Relaxed crystal structures

Ba2ZnF6 (I4/mmm), relaxed in r2SCAN:
{"group": "I4/mmm", "cell": {"a": 4.122, "c": 15.969}, "sites": [["Ba", "4e", 0, 0, 0.3496], ["Zn", "2a", 0, 0, 0], ["F", "4c", 0, 0.5, 0], ["F", "4d", 0, 0.5, 0.25], ["F", "4e", 0, 0, 0.1212]]}

BaSrF4 (I41/amd), relaxed in r2SCAN:
{"group": "I4_1/amd", "origin": 1, "cell": {"a": 6.012, "c": 11.921}, "sites": [["Ba", "4a", 0, 0, 0], ["Sr", "4b", 0, 0, 0.5], ["F", "16f", 0.2665, 0.25, 0.125]]}

BaEuF4 (I41/amd), relaxed in r2SCAN:
{"group": "I4_1/amd", "origin": 1, "cell": {"a": 6.015, "c": 11.933}, "sites": [["Ba", "4a", 0, 0, 0], ["Eu", "4b", 0, 0, 0.5], ["F", "16f", 0.2664, 0.25, 0.125]]}

BaYbF4 (I41/amd), relaxed in r2SCAN:
{"group": "I4_1/amd", "origin": 1, "cell": {"a": 5.912, "c": 11.52}, "sites": [["Ba", "4a", 0, 0, 0], ["Yb", "4b", 0, 0, 0.5], ["F", "16f", 0.2784, 0.25, 0.125]]}

BaEuF4 (P21/m), relaxed in r2SCAN:
{"group": "P2_1/m", "cell": {"a": 6.485, "b": 3.919, "c": 7.675, "beta": 89.11}, "sites": [["Ba", "2e", 0.2502, 0.25, 0.1219], ["Eu", "2e", 0.7467, 0.25, 0.3906], ["F", "2e", 0.8504, 0.25, 0.0843], ["F", "2e", 0.3644, 0.25, 0.4433], ["F", "2e", 0.4686, 0.25, 0.8198], ["F", "2e", 0.9722, 0.25, 0.6564]]}

BaEuF4 (R-3m), relaxed in r2SCAN:
{"group": "R-3m", "cell": {"a": 4.247, "c": 20.761}, "sites": [["Ba", "3a", 0, 0, 0], ["Eu", "3b", 0, 0, 0.5], ["F", "6c", 0, 0, 0.1296], ["F", "6c", 0, 0, 0.3798]]}
